Relaxed structures: Pm-3m LaAlO3(110) on Pnma CaSnO3(010)

3 cells of LaAlO3(110) on 2 of CaSnO3(010), with [1-10] along [001]; the film is strained by +3.2% and +0.4% in the plane and −0.5% along its normal. The learned potential PET-MAD placed the film on the substrate, for up to three pairs of terminations. DFT then relaxed up to 6 Å on each side of the interface, with the rest of the substrate held and the rest of the film rigid, and the same atoms of each slab alone.

The strained slab of Pm-3m LaAlO3(110) alone (21 Al, 21 La and 63 O atoms), relaxed in r2SCAN+rVV10:
105
Lattice="5.5101 0 0 0 11.3655 0 0 0 32" pbc="T T F"
O 2.648 2.47 7.04
O 2.649 6.259 7.041
O 2.648 10.046 7.04
O 0.849 0.576 7.962
La 3.641 0.575 7.969
O 0.848 4.365 7.962
La 3.642 4.364 7.97
O 0.844 8.153 7.96
La 3.644 8.152 7.97
Al 1.137 2.47 8.092
Al 1.137 6.26 8.092
Al 1.137 10.046 8.092
O 5.014 2.47 9.171
O 5.015 6.259 9.173
O 5.016 10.048 9.173
O 2.197 2.471 9.555
O 2.198 6.262 9.554
O 2.198 10.045 9.554
La 0.897 0.575 10.689
O 3.739 0.576 10.663
Al 3.694 2.47 10.682
La 0.897 4.365 10.69
O 3.739 4.365 10.663
Al 3.695 6.259 10.682
La 0.897 8.153 10.691
O 3.742 8.153 10.665
Al 3.694 10.047 10.682
O 5.144 2.471 11.941
O 5.144 6.258 11.942
O 5.143 10.048 11.942
O 2.41 2.471 12.096
O 2.409 6.259 12.095
O 2.409 10.047 12.095
O 0.942 0.576 13.345
La 3.697 0.576 13.345
Al 0.942 2.47 13.345
O 0.942 4.365 13.345
La 3.697 4.365 13.345
Al 0.942 6.259 13.345
O 0.942 8.153 13.345
La 3.697 8.153 13.345
Al 0.942 10.047 13.345
O 2.32 2.47 14.673
O 5.075 2.47 14.673
O 2.32 6.259 14.673
O 5.075 6.259 14.673
O 2.32 10.047 14.673
O 5.075 10.047 14.673
La 0.942 0.576 16.001
O 3.697 0.576 16.001
Al 3.697 2.47 16.001
La 0.942 4.365 16.001
O 3.697 4.365 16.001
Al 3.697 6.259 16.001
La 0.942 8.153 16.001
O 3.697 8.153 16.001
Al 3.697 10.047 16.001
O 2.32 2.47 17.329
O 5.075 2.47 17.329
O 2.32 6.259 17.329
O 5.075 6.259 17.329
O 2.32 10.047 17.329
O 5.075 10.047 17.329
O 0.942 0.576 18.657
La 3.697 0.576 18.657
Al 0.942 2.47 18.657
O 0.942 4.365 18.657
La 3.697 4.365 18.657
Al 0.942 6.259 18.657
O 0.942 8.153 18.657
La 3.697 8.153 18.657
Al 0.942 10.047 18.657
O 2.405 2.469 19.9
O 2.405 6.257 19.9
O 2.405 10.046 19.9
O 5.135 2.47 20.045
O 5.135 6.258 20.045
O 5.135 10.047 20.045
La 0.896 0.579 21.301
O 3.735 0.576 21.322
Al 3.695 2.47 21.314
La 0.896 4.367 21.301
O 3.735 4.364 21.322
Al 3.695 6.258 21.314
La 0.896 8.156 21.301
O 3.735 8.153 21.322
Al 3.695 10.047 21.314
O 2.202 2.469 22.444
O 2.202 6.257 22.444
O 2.202 10.046 22.444
O 5.018 2.47 22.808
O 5.018 6.258 22.808
O 5.018 10.047 22.808
Al 1.131 2.471 23.906
Al 1.131 6.259 23.906
Al 1.131 10.048 23.906
O 0.845 0.576 24.042
La 3.629 0.579 24.007
O 0.845 4.364 24.042
La 3.629 4.367 24.007
O 0.845 8.153 24.042
La 3.629 8.156 24.007
O 2.654 2.47 24.959
O 2.654 6.259 24.959
O 2.654 10.047 24.959

The interface (21 Al, 20 Ca, 21 La, 123 O and 20 Sn atoms), relaxed in r2SCAN+rVV10:
205
Lattice="5.5101 0 0 0 11.3655 0 0 0 51.2" pbc="T T F"
O 3.768 1.106 6.702
O 4.495 3.949 6.702
O 3.768 6.789 6.702
O 4.495 9.632 6.702
Sn 5.419 0.029 7.113
Sn 2.847 2.872 7.113
Sn 5.419 5.712 7.113
Sn 2.847 8.554 7.113
O 1.173 1.613 7.451
O 1.582 4.454 7.452
O 1.173 7.296 7.451
O 1.582 10.136 7.452
Ca 2.654 0.288 8.984
Ca 0.101 3.129 8.984
Ca 2.654 5.971 8.984
Ca 0.101 8.812 8.984
O 3.332 2.624 9.067
O 4.933 5.465 9.068
O 3.332 8.307 9.067
O 4.933 11.148 9.068
O 1.091 1.69 10.57
O 1.663 4.531 10.572
O 1.091 7.373 10.57
O 1.663 10.214 10.572
Sn 2.755 2.835 11.025
Sn 0 5.676 11.026
Sn 2.755 8.518 11.025
Sn 0 11.359 11.026
O 3.842 1.141 11.449
O 4.423 3.982 11.449
O 3.842 6.824 11.449
O 4.423 9.665 11.449
O 0.57 0.218 12.995
Ca 5.433 2.535 12.995
O 2.185 3.059 12.995
Ca 2.832 5.377 12.995
O 0.57 5.9 12.995
Ca 5.433 8.218 12.995
O 2.185 8.742 12.995
Ca 2.832 11.059 12.995
O 3.842 1.141 14.541
O 4.423 3.982 14.541
O 3.842 6.824 14.541
O 4.423 9.665 14.541
Sn 0 0 14.966
Sn 2.755 2.841 14.966
Sn 0 5.683 14.966
Sn 2.755 8.524 14.966
O 1.087 1.7 15.392
O 1.668 4.542 15.392
O 1.087 7.383 15.392
O 1.668 10.224 15.392
Ca 2.678 0.306 16.937
O 3.325 2.624 16.937
Ca 0.077 3.147 16.937
O 4.94 5.465 16.937
Ca 2.678 5.989 16.937
O 3.325 8.307 16.937
Ca 0.077 8.83 16.937
O 4.94 11.148 16.937
O 1.087 1.7 18.483
O 1.668 4.542 18.483
O 1.087 7.383 18.483
O 1.668 10.224 18.483
Sn 0 0 18.909
Sn 2.755 2.841 18.909
Sn 0 5.683 18.909
Sn 2.755 8.524 18.909
O 3.842 1.141 19.334
O 4.423 3.982 19.334
O 3.842 6.824 19.334
O 4.423 9.665 19.334
Ca 2.852 5.374 20.787
O 0.647 5.955 20.805
Ca 5.464 8.299 20.845
O 0.551 0.193 20.905
Ca 5.402 2.498 20.94
O 2.153 3.098 20.876
O 2.214 8.693 20.92
Ca 2.818 11.007 20.899
O 3.856 6.772 22.338
O 3.799 1.18 22.354
O 4.404 9.643 22.366
O 4.316 4.122 22.46
Sn 0.04 5.731 22.671
Sn 2.704 2.845 22.845
Sn 5.444 11.353 22.908
Sn 2.817 8.477 22.98
O 1.019 1.718 23.281
O 1.46 4.473 23.276
O 1.657 10.168 23.33
O 1.082 7.309 23.364
Ca 2.662 0.474 24.63
Ca 2.861 5.68 24.575
O 3.269 2.802 24.779
O 3.522 7.933 24.81
Ca 0.098 8.923 24.802
O 4.787 11.115 24.774
Ca 0.087 3.251 25.011
O 4.285 5.122 26.192
O 1.516 5.078 26.275
O 1.755 1.082 26.571
O 1.519 8.959 26.597
O 5.496 2.944 27.299
La 2.89 3.283 27.319
Al 0.095 5.185 27.444
La 2.79 6.963 27.498
Al 0.265 1.179 27.688
O 0.112 7.036 27.724
O 5.355 10.734 27.734
La 2.832 10.724 27.809
Al 0.217 8.889 27.854
O 4.107 1.361 28.806
O 4.06 8.763 28.754
O 1.411 4.961 28.882
O 4.215 4.986 28.869
O 1.34 1.211 29.14
O 1.351 8.966 29.21
La 0.048 3.198 30.205
Al 2.81 5.024 30.215
O 2.786 6.922 30.194
Al 2.844 1.318 30.278
O 2.81 3.167 30.34
La 0.069 6.864 30.278
Al 2.84 8.808 30.311
O 2.968 10.74 30.297
La 0.068 10.792 30.387
O 4.306 8.783 31.521
O 4.285 1.295 31.557
O 1.434 5.074 31.581
O 4.207 5.077 31.579
O 1.542 1.21 31.688
O 1.584 8.852 31.723
Al 0.086 1.262 32.94
O 0.086 3.156 32.94
La 2.841 3.156 32.94
Al 0.086 5.051 32.94
O 0.086 6.945 32.94
La 2.841 6.945 32.94
Al 0.086 8.839 32.94
O 0.086 10.733 32.94
La 2.841 10.733 32.94
O 1.463 1.262 34.267
O 4.218 1.262 34.267
O 1.463 5.051 34.267
O 4.218 5.051 34.267
O 1.463 8.839 34.267
O 4.218 8.839 34.267
Al 2.841 1.262 35.596
La 0.086 3.156 35.596
O 2.841 3.156 35.596
Al 2.841 5.051 35.596
La 0.086 6.945 35.596
O 2.841 6.945 35.596
Al 2.841 8.839 35.596
La 0.086 10.733 35.596
O 2.841 10.733 35.596
O 1.463 1.262 36.923
O 4.218 1.262 36.923
O 1.463 5.051 36.923
O 4.218 5.051 36.923
O 1.463 8.839 36.923
O 4.218 8.839 36.923
Al 0.086 1.262 38.251
O 0.086 3.156 38.251
La 2.841 3.156 38.251
Al 0.086 5.051 38.251
O 0.086 6.945 38.251
La 2.841 6.945 38.251
Al 0.086 8.839 38.251
O 0.086 10.733 38.251
La 2.841 10.733 38.251
O 1.548 1.261 39.495
O 1.548 5.049 39.495
O 1.548 8.838 39.495
O 4.278 1.261 39.64
O 4.278 5.05 39.64
O 4.278 8.838 39.64
Al 2.839 1.262 40.908
La 0.039 3.159 40.896
O 2.878 3.156 40.917
Al 2.839 5.05 40.908
La 0.039 6.948 40.896
O 2.878 6.944 40.917
Al 2.839 8.839 40.908
La 0.039 10.736 40.896
O 2.878 10.733 40.917
O 1.346 1.26 42.039
O 1.346 5.049 42.039
O 1.346 8.838 42.039
O 4.161 1.261 42.403
O 4.161 5.05 42.403
O 4.161 8.838 42.403
Al 0.274 1.262 43.501
Al 0.274 5.051 43.501
Al 0.274 8.839 43.501
La 2.772 3.159 43.602
O 5.499 3.156 43.637
La 2.772 6.948 43.602
O 5.499 6.944 43.637
La 2.772 10.736 43.602
O 5.499 10.733 43.637
O 1.798 1.262 44.554
O 1.798 5.05 44.554
O 1.798 8.839 44.554
